Relaxed crystal structures

Ba2Cu(PO4)2 (C2/m), relaxed in r2SCAN+U:
{"group": "C2/m", "cell": {"a": 12.197, "b": 5.148, "c": 6.891, "beta": 105.61}, "sites": [["Ba", "4i", 0.326, 0, 0.2855], ["Cu", "2a", 0, 0, 0], ["P", "4i", 0.3671, 0, 0.7988], ["O", "4i", 0.2454, 0, 0.6581], ["O", "4i", 0.4538, 0, 0.6771], ["O", "8j", 0.1218, 0.2562, 0.0623]]}
